Relaxed structures from a DFT study of C at the coincidence interface of Rh(111) with N-terminated WC-type TaN(0001)

They can include metastable forms and reference structures, such as a clean host or a free molecule. Learned potentials proposed many of the starting structures, and made any amorphous part.

A periodic cell (CN52Rh96Ta39), relaxed in r2SCAN with the first 42 atoms held:
188
Lattice="10.7495 0 0 -5.3747 9.3093 0 -5.3747 3.1031 22.7178" pbc="T T T"
Ta 5.364 3.093 19.242
Ta -2.479 3.802 19.221
Ta 3.282 5.258 19.212
Ta -4.564 5.951 19.209
Ta -1.654 6.655 19.212
Ta 1.223 7.398 19.221
Ta -6.622 8.13 19.209
Ta -3.706 8.823 19.209
Ta -0.821 9.541 19.242
Ta -8.687 10.27 19.242
Ta -5.771 10.991 19.212
Ta -2.888 11.704 19.221
Ta 0.41 4.532 19.253
N -2.947 5.473 20.343
N 2.905 6.968 20.343
N -4.964 7.635 20.312
N -4.101 10.463 20.343
N -0.821 3.292 20.441
N 2.099 4.085 20.441
N -5.826 4.811 20.35
N -0.047 6.218 20.441
N -2.087 8.3 20.35
N 0.832 9.041 20.45
N -6.979 9.793 20.35
N -1.27 11.221 20.45
N -9.081 11.952 20.45
Rh 0.444 7.637 22.11
Rh -7.671 12.317 22.11
Rh -2.291 12.259 22.11
Rh 1.814 5.198 22.228
Rh -6.22 5.251 22.236
Rh -3.533 5.37 22.234
Rh -0.868 5.414 22.228
Rh -7.641 7.527 22.234
Rh -2.272 7.739 22.236
Rh -9.038 9.901 22.182
Rh -6.401 9.914 22.236
Rh -3.719 10.006 22.234
Rh -0.965 10.03 22.182
Rh -10.265 12.283 22.182
Rh -5.089 12.293 22.228
Rh -4.964 7.635 22.28
Rh 5.758 6.065 1.647
Rh -3.615 8.394 1.645
Rh 4.428 8.421 1.646
Rh 0.436 1.417 1.679
Rh 3.109 1.436 1.665
Rh 5.776 1.422 1.684
Rh 8.485 1.405 1.673
Rh -0.93 3.731 1.687
Rh 7.121 3.722 1.663
Rh 1.75 3.766 1.694
Rh 4.433 3.773 1.678
Rh -2.309 6.046 1.673
Rh 0.381 6.071 1.689
Rh 3.07 6.107 1.682
Rh -0.966 8.392 1.671
Rh 1.72 8.414 1.667
Rh -0.955 0.631 3.849
Rh 4.425 0.644 3.844
Rh 5.774 2.964 3.85
Rh -3.646 5.296 3.85
Rh -0.96 5.293 3.848
Rh 4.433 5.296 3.849
Rh -4.984 7.622 3.842
Rh -2.302 7.623 3.835
Rh 1.736 0.632 3.852
Rh 7.111 0.636 3.851
Rh -2.296 2.958 3.852
Rh 0.393 2.957 3.862
Rh 3.089 2.965 3.856
Rh 1.742 5.304 3.863
Rh 0.394 7.628 3.853
Rh 3.087 7.626 3.857
Rh -0.956 2.187 6.045
Rh 1.734 2.185 6.034
Rh -2.304 4.503 6.025
Rh 0.371 4.518 6.012
Rh 3.069 4.517 6.033
Rh 5.755 4.505 6.044
Rh -3.654 6.828 6.033
Rh -0.963 6.826 6.011
Rh 4.41 6.848 6.039
Rh 1.724 6.851 6.048
Rh -4.982 9.169 6.037
Rh -2.301 9.157 6.025
Rh 0.392 9.167 6.047
Rh 4.418 2.18 6.055
Rh 7.107 2.186 6.059
Rh 3.077 9.18 6.053
Rh 0.35 1.396 8.235
Rh 3.051 1.383 8.215
Rh 5.764 1.395 8.2
Rh -1.002 3.749 8.227
Rh 1.67 3.728 8.151
Rh 4.41 3.713 8.22
Rh 7.102 3.756 8.223
Rh 3.087 6.037 8.22
Rh -2.305 6.083 8.206
Rh 0.406 6.075 8.216
Rh 5.754 6.056 8.224
Rh -3.655 8.387 8.221
Rh -0.954 8.354 8.15
Rh 4.409 8.384 8.22
Rh 8.414 1.417 8.263
Rh 1.738 8.38 8.266
Rh 2.829 2.984 10.327
Rh -0.902 9.749 10.297
Rh 0.233 2.951 10.415
Rh 5.859 2.996 10.433
Rh 1.738 5.213 10.386
Rh 4.455 5.24 10.43
Rh -3.596 5.353 10.414
Rh -0.922 5.37 10.36
Rh 3.114 7.528 10.412
Rh -4.992 7.605 10.375
Rh -2.297 7.645 10.431
Rh -6.4 9.91 10.403
Rh -3.731 9.927 10.441
Rh -2.326 3.044 10.532
Rh 1.74 9.882 10.502
Rh 0.496 7.524 10.555
C 4.296 2.126 11.155
N 7.043 2.642 12.218
N -0.801 3.29 12.22
N 2.121 4.076 12.221
N -0.033 6.242 12.21
N 0.815 9.084 12.212
N 4.943 4.822 12.315
N -2.944 5.486 12.299
N 2.924 6.982 12.313
N -4.963 7.648 12.342
N -2.06 8.36 12.287
N -6.965 9.785 12.303
N -4.068 10.499 12.32
N 4.153 1.937 12.445
Ta -2.459 3.812 13.428
Ta 0.422 4.546 13.398
Ta 3.284 5.265 13.437
Ta -1.649 6.668 13.425
Ta 1.231 7.412 13.431
Ta -3.694 8.834 13.447
Ta 2.078 10.276 13.424
Ta -5.762 10.999 13.443
Ta 2.458 2.417 13.51
Ta 5.418 3.146 13.503
Ta -4.546 5.965 13.452
Ta -6.614 8.142 13.458
Ta -0.805 9.516 13.493
N -3.704 2.627 14.924
N -0.814 3.348 14.917
N 2.059 4.079 14.928
N 4.967 4.775 14.948
N -2.887 5.477 14.933
N -0.003 6.203 14.913
N 2.881 6.935 14.936
N -4.953 7.645 14.944
N -2.056 8.349 14.936
N 0.833 9.072 14.924
N -7.031 9.8 14.933
N -4.121 10.516 14.948
N -1.228 11.227 14.96
Ta 2.487 2.395 16.349
Ta -2.472 3.817 16.331
Ta 0.414 4.54 16.33
Ta 3.303 5.261 16.333
Ta -4.545 5.966 16.333
Ta -1.651 6.677 16.327
Ta 1.238 7.402 16.331
Ta -6.617 8.123 16.331
Ta -3.713 8.833 16.333
Ta -0.821 9.55 16.349
Ta 2.071 10.267 16.337
Ta -5.782 10.986 16.332
Ta 5.38 3.104 16.354
N -0.816 3.343 17.743
N 2.062 4.071 17.746
N 4.955 4.772 17.735
N -2.895 5.47 17.723
N -0.006 6.197 17.742
N 2.879 6.935 17.724
N -4.96 7.64 17.717
N -2.058 8.348 17.733
N -7.03 9.796 17.731
N -4.118 10.508 17.728
N -3.716 2.618 17.758
N 0.824 9.072 17.758
N -1.234 11.223 17.764

A periodic cell (CN52Rh96Ta39), relaxed in r2SCAN with the first 42 atoms held:
188
Lattice="10.7495 0 0 -5.3747 9.3093 0 -5.3747 3.1031 22.7178" pbc="T T T"
Ta 5.364 3.093 19.242
Ta -2.479 3.802 19.221
Ta 3.282 5.258 19.212
Ta -4.564 5.951 19.209
Ta -1.654 6.655 19.212
Ta 1.223 7.398 19.221
Ta -6.622 8.13 19.209
Ta -3.706 8.823 19.209
Ta -0.821 9.541 19.242
Ta -8.687 10.27 19.242
Ta -5.771 10.991 19.212
Ta -2.888 11.704 19.221
Ta 0.41 4.532 19.253
N -2.947 5.473 20.343
N 2.905 6.968 20.343
N -4.964 7.635 20.312
N -4.101 10.463 20.343
N -0.821 3.292 20.441
N 2.099 4.085 20.441
N -5.826 4.811 20.35
N -0.047 6.218 20.441
N -2.087 8.3 20.35
N 0.832 9.041 20.45
N -6.979 9.793 20.35
N -1.27 11.221 20.45
N -9.081 11.952 20.45
Rh 0.444 7.637 22.11
Rh -7.671 12.317 22.11
Rh -2.291 12.259 22.11
Rh 1.814 5.198 22.228
Rh -6.22 5.251 22.236
Rh -3.533 5.37 22.234
Rh -0.868 5.414 22.228
Rh -7.641 7.527 22.234
Rh -2.272 7.739 22.236
Rh -9.038 9.901 22.182
Rh -6.401 9.914 22.236
Rh -3.719 10.006 22.234
Rh -0.965 10.03 22.182
Rh -10.265 12.283 22.182
Rh -5.089 12.293 22.228
Rh -4.964 7.635 22.28
Rh 5.811 6.055 1.641
Rh -3.563 8.385 1.643
Rh 0.48 1.411 1.679
Rh 3.152 1.428 1.66
Rh 5.82 1.412 1.68
Rh 8.529 1.394 1.671
Rh -0.886 3.724 1.691
Rh 7.171 3.707 1.654
Rh 1.794 3.76 1.693
Rh 4.482 3.768 1.67
Rh -2.255 6.034 1.677
Rh 0.43 6.065 1.697
Rh 3.121 6.1 1.681
Rh -0.917 8.383 1.679
Rh 1.768 8.406 1.666
Rh 4.479 8.412 1.65
Rh -0.875 0.615 3.846
Rh 1.822 0.618 3.843
Rh 4.512 0.632 3.843
Rh 3.174 2.957 3.846
Rh 5.859 2.952 3.838
Rh -3.557 5.273 3.837
Rh 4.519 5.283 3.842
Rh -4.897 7.6 3.831
Rh -2.211 7.607 3.844
Rh 7.187 0.621 3.851
Rh -2.22 2.944 3.851
Rh 0.476 2.948 3.861
Rh -0.874 5.283 3.866
Rh 1.826 5.292 3.869
Rh 0.476 7.615 3.864
Rh 3.165 7.613 3.858
Rh -0.849 2.168 6.028
Rh 1.853 2.172 6.016
Rh 4.546 2.167 6.038
Rh -2.196 4.481 6.032
Rh 0.496 4.5 6.038
Rh 3.189 4.505 6.029
Rh 5.869 4.486 6.029
Rh -3.526 6.801 6.013
Rh 4.528 6.825 6.022
Rh -4.872 9.149 6.008
Rh -2.171 9.142 6.021
Rh 7.212 2.165 6.056
Rh -0.837 6.819 6.051
Rh 1.841 6.833 6.063
Rh 0.507 9.149 6.073
Rh 3.185 9.158 6.058
Rh 3.244 1.381 8.146
Rh -3.526 8.295 8.124
Rh 0.499 1.367 8.166
Rh 5.907 1.382 8.246
Rh 8.554 1.408 8.244
Rh -0.855 3.732 8.2
Rh 1.909 3.69 8.178
Rh 4.582 3.688 8.234
Rh -2.14 6.05 8.221
Rh 0.573 6.047 8.246
Rh 3.239 6.015 8.228
Rh 5.905 6.018 8.2
Rh 4.547 8.347 8.205
Rh 7.249 3.721 8.257
Rh -0.801 8.36 8.251
Rh 1.881 8.364 8.269
Rh -3.344 9.758 10.158
Rh 0.547 3.015 10.262
Rh 3.269 2.824 10.446
Rh 2.016 5.125 10.449
Rh 4.647 5.209 10.383
Rh -3.435 5.308 10.392
Rh -0.697 5.33 10.416
Rh 3.264 7.498 10.437
Rh -4.833 7.567 10.363
Rh -6.304 9.862 10.39
Rh -0.787 9.89 10.446
Rh 5.987 2.933 10.49
Rh -2.107 7.559 10.471
Rh 0.625 7.552 10.537
Rh 1.853 9.9 10.486
Rh -2.085 3.058 10.576
C -4.687 10.63 11.152
N 4.037 1.954 12.207
N 6.969 2.649 12.241
N -0.096 6.227 12.219
N 0.777 9.076 12.17
N -0.912 3.292 12.292
N 1.999 4.122 12.265
N 4.889 4.863 12.317
N -3.007 5.479 12.323
N 2.864 6.967 12.303
N -4.981 7.683 12.337
N -2.175 8.364 12.291
N -7.006 9.82 12.322
N -4.259 10.545 12.402
Ta 5.301 3.119 13.408
Ta 0.337 4.551 13.419
Ta 3.225 5.267 13.445
Ta -1.708 6.691 13.43
Ta 1.171 7.425 13.423
Ta -6.67 8.149 13.435
Ta -0.883 9.57 13.408
Ta 2.01 10.276 13.42
Ta 2.443 2.436 13.476
Ta -2.537 3.822 13.45
Ta -4.603 5.995 13.456
Ta -3.749 8.839 13.517
Ta -5.893 11.018 13.58
N -3.769 2.625 14.921
N 2.023 4.08 14.935
N 4.915 4.78 14.932
N -2.935 5.492 14.941
N -0.049 6.217 14.915
N 2.837 6.943 14.929
N -4.996 7.648 14.949
N -2.091 8.366 14.934
N 0.779 9.084 14.9
N -1.273 11.237 14.912
N -0.878 3.369 14.962
N -7.088 9.795 14.955
N -4.161 10.526 14.963
Ta 2.456 2.401 16.341
Ta 5.343 3.109 16.331
Ta -2.517 3.826 16.341
Ta 0.381 4.549 16.341
Ta 3.271 5.264 16.332
Ta -4.582 5.969 16.333
Ta -1.683 6.687 16.33
Ta 1.202 7.41 16.326
Ta -6.653 8.125 16.333
Ta -3.743 8.842 16.345
Ta -0.854 9.557 16.329
Ta 2.027 10.271 16.336
Ta -5.817 10.993 16.364
N 2.043 4.073 17.747
N 4.934 4.771 17.731
N -2.918 5.477 17.726
N -0.024 6.205 17.743
N 2.856 6.938 17.723
N -4.984 7.641 17.72
N -2.074 8.356 17.732
N -7.058 9.795 17.738
N -4.133 10.515 17.735
N -3.744 2.622 17.756
N -0.839 3.352 17.753
N 0.799 9.076 17.753
N -1.252 11.226 17.754

A periodic cell (CN52Rh96Ta39), relaxed in r2SCAN with the first 42 atoms held:
188
Lattice="10.7495 0 0 -5.3747 9.3093 0 -5.3747 3.1031 22.7178" pbc="T T T"
Ta 5.364 3.093 19.242
Ta -2.479 3.802 19.221
Ta 3.282 5.258 19.212
Ta -4.564 5.951 19.209
Ta -1.654 6.655 19.212
Ta 1.223 7.398 19.221
Ta -6.622 8.13 19.209
Ta -3.706 8.823 19.209
Ta -0.821 9.541 19.242
Ta -8.687 10.27 19.242
Ta -5.771 10.991 19.212
Ta -2.888 11.704 19.221
Ta 0.41 4.532 19.253
N -2.947 5.473 20.343
N 2.905 6.968 20.343
N -4.964 7.635 20.312
N -4.101 10.463 20.343
N -0.821 3.292 20.441
N 2.099 4.085 20.441
N -5.826 4.811 20.35
N -0.047 6.218 20.441
N -2.087 8.3 20.35
N 0.832 9.041 20.45
N -6.979 9.793 20.35
N -1.27 11.221 20.45
N -9.081 11.952 20.45
Rh 0.444 7.637 22.11
Rh -7.671 12.317 22.11
Rh -2.291 12.259 22.11
Rh 1.814 5.198 22.228
Rh -6.22 5.251 22.236
Rh -3.533 5.37 22.234
Rh -0.868 5.414 22.228
Rh -7.641 7.527 22.234
Rh -2.272 7.739 22.236
Rh -9.038 9.901 22.182
Rh -6.401 9.914 22.236
Rh -3.719 10.006 22.234
Rh -0.965 10.03 22.182
Rh -10.265 12.283 22.182
Rh -5.089 12.293 22.228
Rh -4.964 7.635 22.28
Rh 5.752 6.081 1.645
Rh 4.425 8.435 1.647
Rh 0.434 1.432 1.684
Rh 3.104 1.449 1.67
Rh 5.77 1.432 1.681
Rh 8.48 1.417 1.672
Rh -0.932 3.748 1.691
Rh 7.115 3.736 1.659
Rh 1.747 3.777 1.697
Rh 4.426 3.786 1.674
Rh -2.312 6.061 1.677
Rh 0.379 6.089 1.69
Rh 3.062 6.122 1.675
Rh -3.618 8.409 1.65
Rh -0.972 8.406 1.676
Rh 1.714 8.422 1.661
Rh 7.1 0.649 3.832
Rh -2.304 2.981 3.842
Rh 5.758 2.985 3.836
Rh -3.654 5.324 3.841
Rh -0.952 5.326 3.843
Rh 4.412 5.325 3.832
Rh -4.99 7.648 3.844
Rh -0.96 0.655 3.85
Rh 1.731 0.656 3.865
Rh 4.413 0.669 3.856
Rh 0.39 2.981 3.872
Rh 3.078 2.985 3.867
Rh 1.735 5.323 3.872
Rh 3.077 7.648 3.857
Rh -2.307 7.652 3.851
Rh 0.384 7.654 3.864
Rh -0.974 2.224 6.046
Rh 7.088 2.181 6.003
Rh 0.381 4.549 6.042
Rh 3.057 4.546 6.049
Rh -2.274 4.564 5.979
Rh 5.707 4.562 5.988
Rh -3.662 6.86 6.043
Rh -0.962 6.875 6.039
Rh 4.391 6.883 6.034
Rh -4.996 9.203 6.039
Rh 3.055 9.208 6.045
Rh 1.727 2.216 6.059
Rh 4.41 2.218 6.084
Rh 1.713 6.884 6.057
Rh -2.306 9.194 6.056
Rh 0.375 9.201 6.067
Rh 7.078 3.794 7.973
Rh 0.316 1.443 8.229
Rh 1.687 3.731 8.234
Rh -1.002 3.808 8.223
Rh -2.311 6.146 8.228
Rh 0.392 6.115 8.232
Rh 3.069 6.077 8.226
Rh 5.727 6.115 8.228
Rh -3.675 8.436 8.222
Rh 4.388 8.43 8.22
Rh 3.034 1.437 8.267
Rh 5.734 1.446 8.266
Rh 8.395 1.449 8.257
Rh 4.373 3.752 8.266
Rh 1.723 8.426 8.262
Rh -0.953 8.452 8.254
C 6.913 3.827 9.793
Rh 0.216 3.011 10.401
Rh 1.729 5.229 10.38
Rh 4.393 5.295 10.445
Rh -0.92 5.442 10.391
Rh 3.077 7.567 10.411
Rh -5.037 7.683 10.375
Rh -2.285 7.755 10.389
Rh -6.441 9.951 10.419
Rh -3.775 9.987 10.414
Rh 2.883 2.947 10.53
Rh 0.452 7.6 10.544
Rh 1.676 9.905 10.484
Rh -1.042 9.972 10.469
Rh -2.344 3.021 10.635
Rh -3.626 5.533 10.576
Rh 5.545 2.92 10.655
N 4.144 1.887 12.214
N 2.123 4.073 12.216
N -0.044 6.222 12.231
N 0.836 9.049 12.21
N 7.069 2.605 12.294
N -0.765 3.278 12.254
N 4.96 4.786 12.296
N 2.918 6.981 12.312
N -4.945 7.641 12.349
N -2.089 8.289 12.306
N -6.961 9.768 12.32
N -4.089 10.449 12.319
N -2.896 5.48 12.378
Ta 2.513 2.391 13.43
Ta 0.435 4.536 13.408
Ta 3.302 5.258 13.435
Ta 1.234 7.395 13.435
Ta -0.811 9.535 13.426
Ta 2.084 10.251 13.44
Ta 5.388 3.09 13.457
Ta -2.454 3.793 13.476
Ta -4.555 5.944 13.467
Ta -1.631 6.658 13.473
Ta -6.607 8.112 13.463
Ta -3.686 8.818 13.458
Ta -5.754 10.982 13.452
N -3.711 2.61 14.938
N -0.804 3.333 14.929
N 2.077 4.061 14.913
N 4.966 4.759 14.935
N 0.009 6.191 14.927
N 2.888 6.924 14.937
N -4.953 7.626 14.948
N -2.05 8.348 14.938
N 0.827 9.066 14.916
N -7.026 9.787 14.94
N -4.107 10.506 14.936
N -1.226 11.213 14.917
N -2.885 5.46 14.958
Ta 2.491 2.386 16.331
Ta 5.38 3.094 16.344
Ta -2.472 3.805 16.346
Ta 0.422 4.529 16.333
Ta 3.307 5.248 16.33
Ta -4.544 5.954 16.338
Ta -1.646 6.67 16.34
Ta 1.241 7.394 16.332
Ta -6.613 8.113 16.334
Ta -3.708 8.826 16.333
Ta -0.82 9.543 16.335
Ta 2.07 10.257 16.341
Ta -5.775 10.977 16.334
N -0.811 3.336 17.747
N 2.067 4.062 17.742
N 4.955 4.762 17.733
N -2.894 5.465 17.73
N -0.001 6.191 17.745
N 2.881 6.928 17.724
N -4.958 7.634 17.719
N -2.055 8.347 17.733
N -7.027 9.79 17.733
N -4.111 10.505 17.725
N -3.718 2.611 17.76
N 0.822 9.067 17.755
N -1.233 11.217 17.756

A periodic cell (CN52Rh96Ta39), relaxed in r2SCAN with the first 42 atoms held:
188
Lattice="10.7495 0 0 -5.3747 9.3093 0 -5.3747 3.1031 22.7178" pbc="T T T"
Ta 5.364 3.093 19.242
Ta -2.479 3.802 19.221
Ta 3.282 5.258 19.212
Ta -4.564 5.951 19.209
Ta -1.654 6.655 19.212
Ta 1.223 7.398 19.221
Ta -6.622 8.13 19.209
Ta -3.706 8.823 19.209
Ta -0.821 9.541 19.242
Ta -8.687 10.27 19.242
Ta -5.771 10.991 19.212
Ta -2.888 11.704 19.221
Ta 0.41 4.532 19.253
N -2.947 5.473 20.343
N 2.905 6.968 20.343
N -4.964 7.635 20.312
N -4.101 10.463 20.343
N -0.821 3.292 20.441
N 2.099 4.085 20.441
N -5.826 4.811 20.35
N -0.047 6.218 20.441
N -2.087 8.3 20.35
N 0.832 9.041 20.45
N -6.979 9.793 20.35
N -1.27 11.221 20.45
N -9.081 11.952 20.45
Rh 0.444 7.637 22.11
Rh -7.671 12.317 22.11
Rh -2.291 12.259 22.11
Rh 1.814 5.198 22.228
Rh -6.22 5.251 22.236
Rh -3.533 5.37 22.234
Rh -0.868 5.414 22.228
Rh -7.641 7.527 22.234
Rh -2.272 7.739 22.236
Rh -9.038 9.901 22.182
Rh -6.401 9.914 22.236
Rh -3.719 10.006 22.234
Rh -0.965 10.03 22.182
Rh -10.265 12.283 22.182
Rh -5.089 12.293 22.228
Rh -4.964 7.635 22.28
Rh 5.792 6.059 1.649
Rh -3.58 8.392 1.646
Rh 4.458 8.418 1.647
Rh 0.464 1.415 1.681
Rh 3.137 1.431 1.664
Rh 5.803 1.415 1.686
Rh 8.51 1.399 1.675
Rh -0.902 3.728 1.694
Rh 7.152 3.712 1.665
Rh 1.777 3.762 1.694
Rh 4.463 3.767 1.672
Rh -2.273 6.04 1.677
Rh 0.409 6.069 1.696
Rh 3.098 6.103 1.68
Rh -0.935 8.388 1.679
Rh 1.748 8.41 1.667
Rh -0.907 0.622 3.849
Rh -3.594 5.29 3.84
Rh 4.489 5.287 3.834
Rh -4.93 7.607 3.828
Rh 1.791 0.623 3.853
Rh 4.476 0.635 3.856
Rh 7.157 0.628 3.858
Rh -2.251 2.951 3.86
Rh 0.446 2.951 3.867
Rh 3.141 2.955 3.857
Rh 5.822 2.953 3.853
Rh -0.905 5.289 3.869
Rh 1.795 5.294 3.868
Rh -2.242 7.62 3.851
Rh 0.445 7.623 3.867
Rh 3.134 7.619 3.858
Rh -0.893 2.171 6.026
Rh 1.813 2.169 6.024
Rh -2.256 4.502 6.014
Rh 0.455 4.508 6.027
Rh 3.162 4.516 6.008
Rh 5.826 4.495 6.041
Rh -3.573 6.818 6.027
Rh 4.488 6.832 6.021
Rh -4.913 9.132 6
Rh 4.49 2.17 6.069
Rh 7.173 2.175 6.077
Rh -0.884 6.824 6.052
Rh 1.798 6.838 6.062
Rh -2.222 9.15 6.058
Rh 0.46 9.157 6.075
Rh 3.144 9.167 6.063
Rh 0.442 1.286 8.207
Rh 1.893 3.716 8.204
Rh 4.524 3.694 8.238
Rh -0.952 3.782 8.232
Rh 3.19 6.018 8.217
Rh 5.854 6.044 8.211
Rh -2.205 6.079 8.219
Rh -3.565 8.358 8.218
Rh 4.488 8.35 8.215
Rh 3.178 1.341 8.253
Rh 5.843 1.392 8.257
Rh 8.48 1.394 8.276
Rh 7.185 3.738 8.258
Rh 0.518 6.083 8.256
Rh -0.849 8.374 8.264
Rh 1.829 8.37 8.27
C 0.446 2.925 9.179
Rh 1.948 5.15 10.416
Rh 4.593 5.217 10.389
Rh -3.49 5.336 10.401
Rh -0.773 5.36 10.418
Rh 3.197 7.5 10.432
Rh -4.906 7.584 10.37
Rh -2.194 7.639 10.43
Rh -6.341 9.874 10.418
Rh -3.613 9.872 10.431
Rh 3.221 2.848 10.47
Rh 5.937 2.943 10.5
Rh -2.182 3.053 10.538
Rh 0.563 7.559 10.549
Rh -0.871 9.915 10.475
Rh 1.8 9.89 10.485
Rh 0.528 2.9 11.034
N 4.08 1.935 12.193
N 6.984 2.637 12.23
N -0.083 6.224 12.236
N 0.793 9.068 12.185
N -0.965 3.332 12.322
N 2.034 4.187 12.268
N 4.897 4.855 12.317
N -2.988 5.485 12.322
N 2.88 6.983 12.319
N -4.982 7.643 12.34
N -2.117 8.322 12.293
N -7.002 9.799 12.307
N -4.14 10.479 12.296
Ta 2.446 2.425 13.438
Ta 5.317 3.117 13.416
Ta -1.687 6.674 13.442
Ta 1.188 7.419 13.432
Ta -6.647 8.15 13.448
Ta -3.729 8.838 13.444
Ta -0.855 9.564 13.411
Ta 2.032 10.274 13.419
Ta -2.561 3.821 13.464
Ta 0.364 4.55 13.458
Ta 3.26 5.286 13.458
Ta -4.593 5.973 13.469
Ta -5.812 11.005 13.489
N -3.758 2.62 14.921
N 2.032 4.074 14.935
N 4.926 4.774 14.94
N -2.925 5.483 14.947
N -0.034 6.213 14.925
N 2.852 6.945 14.938
N -4.985 7.651 14.944
N -2.082 8.365 14.925
N 0.795 9.084 14.901
N -7.058 9.8 14.936
N -4.141 10.523 14.937
N -1.267 11.234 14.903
N -0.85 3.345 14.954
Ta 2.465 2.397 16.331
Ta 5.351 3.105 16.332
Ta -2.503 3.817 16.342
Ta 0.391 4.542 16.346
Ta 3.279 5.261 16.336
Ta -4.572 5.968 16.335
Ta -1.675 6.685 16.332
Ta 1.213 7.409 16.331
Ta -6.64 8.127 16.332
Ta -3.733 8.841 16.329
Ta -0.846 9.556 16.327
Ta 2.041 10.27 16.333
Ta -5.804 10.988 16.343
N -0.832 3.343 17.75
N 2.05 4.068 17.746
N 4.94 4.768 17.733
N -2.912 5.474 17.727
N -0.019 6.203 17.746
N 2.863 6.939 17.725
N -4.975 7.642 17.717
N -2.07 8.355 17.729
N -7.047 9.797 17.734
N -4.127 10.512 17.725
N -3.737 2.618 17.755
N 0.805 9.076 17.752
N -1.248 11.224 17.752
